Relaxed surfaces of Tb3Pr3Al2Br6 (Fmmm)

Miller indices refer to the conventional cell with roughly a = 11.9 Å, b = 11.9 Å, c = 11.8 Å. A slab's termination, or an adsorbate's site, needn't be the most stable one. Unless it was free, the lattice is the bulk crystal's, which may come from another functional.

A (100) slab (4 Al, 12 Br, 6 Pr and 6 Tb atoms), relaxed in RPBE with the first 14 atoms held:
28
Lattice="8.5633 0 0 -0.0233 8.5633 0 0 0 24.6874" pbc="T T F"
Br 4.282 0 6.264
Br -0.012 4.282 6.264
Al 0 0 6.423
Al 4.27 4.282 6.488
Pr 6.415 2.143 6.638
Pr 2.125 6.421 6.638
Tb 2.136 2.142 6.709
Tb 6.404 6.421 6.709
Pr 0 0 9.595
Br 2.172 2.178 9.595
Br 6.379 2.179 9.595
Tb 4.27 4.282 9.595
Br 2.161 6.384 9.595
Br 6.368 6.385 9.595
Al 0 0 12.587
Br 4.282 0 12.555
Br -0.012 4.282 12.555
Al 4.27 4.282 12.572
Tb 2.132 2.138 12.695
Pr 6.419 2.138 12.706
Pr 2.121 6.425 12.706
Tb 6.408 6.426 12.695
Tb 0 0 15.372
Pr 4.27 4.282 15.456
Br 2.085 2.091 15.702
Br 6.455 6.472 15.702
Br 6.472 2.085 15.818
Br 2.068 6.478 15.818

A (100) slab with H added as an adsorbate (4 Al, 12 Br, 1 H, 6 Pr and 6 Tb atoms), relaxed in RPBE with the first 14 atoms held:
29
Lattice="8.5633 0 0 -0.0233 8.5633 0 0 0 24.6874" pbc="T T F"
Br 6.47 2.088 6.405
Br 2.07 6.475 6.405
Br 2.088 2.094 6.513
Br 6.452 6.47 6.513
Pr 4.27 4.282 6.728
Tb 0 0 6.772
Al 0 0 9.528
Br 4.282 0 9.561
Tb 2.135 2.141 9.561
Pr 6.417 2.141 9.561
Br -0.012 4.282 9.561
Al 4.27 4.282 9.595
Pr 2.123 6.422 9.561
Tb 6.405 6.422 9.561
Br 2.174 2.16 12.545
Br 6.362 2.144 12.578
Tb 4.268 4.262 12.64
Br 2.214 6.421 12.614
Br 6.338 6.404 12.578
Pr -0.021 8.542 12.626
Tb 2.192 2.144 15.43
Pr 6.351 2.142 15.52
Br 0.006 4.196 15.487
Tb 6.498 6.42 15.474
Pr 2.056 6.422 15.577
Al 8.559 0.074 15.792
Al 4.268 4.326 15.751
Br 4.247 8.536 15.863
H 8.412 7.038 16.644

A (100) slab with H added as an adsorbate (4 Al, 12 Br, 1 H, 6 Pr and 6 Tb atoms), relaxed in RPBE with the first 14 atoms held:
29
Lattice="8.5633 0 0 -0.0233 8.5633 0 0 0 24.6874" pbc="T T F"
Br 6.47 2.088 6.405
Br 2.07 6.475 6.405
Br 2.088 2.094 6.513
Br 6.452 6.47 6.513
Pr 4.27 4.282 6.728
Tb 0 0 6.772
Al 0 0 9.528
Br 4.282 0 9.561
Tb 2.135 2.141 9.561
Pr 6.417 2.141 9.561
Br -0.012 4.282 9.561
Al 4.27 4.282 9.595
Pr 2.123 6.422 9.561
Tb 6.405 6.422 9.561
Br 2.159 2.165 12.57
Br 6.392 2.19 12.59
Tb 4.252 4.263 12.636
Br 2.172 6.398 12.59
Br 6.363 6.38 12.569
Pr 8.533 8.556 12.654
Tb 2.151 2.157 15.47
Pr 6.406 2.214 15.528
Pr 2.197 6.412 15.528
Tb 6.43 6.448 15.456
Al 4.28 4.291 15.717
Al 0.008 0.008 15.805
Br 4.303 0.035 15.926
Br 0.023 4.303 15.926
H 7.571 7.592 16.933

A (100) slab with H added as an adsorbate (4 Al, 12 Br, 1 H, 6 Pr and 6 Tb atoms), relaxed in RPBE with the first 14 atoms held:
29
Lattice="8.5633 0 0 -0.0233 8.5633 0 0 0 24.6874" pbc="T T F"
Br 6.47 2.088 6.405
Br 2.07 6.475 6.405
Br 2.088 2.094 6.513
Br 6.452 6.47 6.513
Pr 4.27 4.282 6.728
Tb 0 0 6.772
Al 0 0 9.528
Br 4.282 0 9.561
Tb 2.135 2.141 9.561
Pr 6.417 2.141 9.561
Br -0.012 4.282 9.561
Al 4.27 4.282 9.595
Pr 2.123 6.422 9.561
Tb 6.405 6.422 9.561
Br 2.181 2.164 12.55
Br 6.382 6.376 12.55
Br 6.367 2.191 12.597
Tb 4.245 4.307 12.632
Br 2.141 6.405 12.598
Pr 8.549 0.014 12.657
Tb 2.215 2.155 15.424
Tb 6.391 6.342 15.424
Pr 6.433 2.125 15.543
Pr 2.135 6.41 15.556
Al 4.28 4.272 15.722
Al -0.019 8.559 15.849
Br 0.015 4.261 15.901
Br 4.279 8.537 15.901
H 7.661 0.9 17.046

A (100) slab with H added as an adsorbate (4 Al, 12 Br, 1 H, 6 Pr and 6 Tb atoms), relaxed in RPBE with the first 14 atoms held:
29
Lattice="8.5633 0 0 -0.0233 8.5633 0 0 0 24.6874" pbc="T T F"
Br 4.282 0 6.264
Br -0.012 4.282 6.264
Al 0 0 6.423
Al 4.27 4.282 6.488
Pr 6.415 2.143 6.638
Pr 2.125 6.421 6.638
Tb 2.136 2.142 6.709
Tb 6.404 6.421 6.709
Pr 0 0 9.595
Br 2.172 2.178 9.595
Br 6.379 2.179 9.595
Tb 4.27 4.282 9.595
Br 2.161 6.384 9.595
Br 6.368 6.385 9.595
Al 4.269 4.28 12.558
Br 8.551 4.281 12.574
Br 4.258 8.562 12.578
Al 8.539 8.562 12.64
Tb 2.136 2.14 12.699
Pr 6.413 2.143 12.704
Pr 2.124 6.42 12.709
Tb 6.401 6.418 12.695
Pr 4.265 4.281 15.46
Tb 8.561 0 15.603
Br 2.118 2.122 15.653
Br 6.419 6.443 15.656
Br 6.432 2.124 15.775
Br 2.105 6.429 15.771
H 0.039 8.56 17.621

A (100) slab (4 Al, 12 Br, 6 Pr and 6 Tb atoms), relaxed in RPBE with the first 14 atoms held:
28
Lattice="8.5633 0 0 -0.0233 8.5633 0 0 0 24.6874" pbc="T T F"
Br 6.47 2.088 6.405
Br 2.07 6.475 6.405
Br 2.088 2.094 6.513
Br 6.452 6.47 6.513
Pr 4.27 4.282 6.728
Tb 0 0 6.772
Al 0 0 9.528
Br 4.282 0 9.561
Tb 2.135 2.141 9.561
Pr 6.417 2.141 9.561
Br -0.012 4.282 9.561
Al 4.27 4.282 9.595
Pr 2.123 6.422 9.561
Tb 6.405 6.422 9.561
Pr 0.001 0.001 12.617
Br 2.169 2.18 12.567
Br 6.378 2.176 12.604
Tb 4.271 4.282 12.63
Br 2.164 6.388 12.604
Br 6.371 6.384 12.567
Tb 2.137 2.146 15.465
Tb 6.405 6.422 15.466
Pr 6.414 2.145 15.562
Pr 2.125 6.423 15.562
Al 4.27 4.285 15.719
Al 0.001 0.005 15.775
Br 4.284 0 15.924
Br -0.012 4.284 15.914
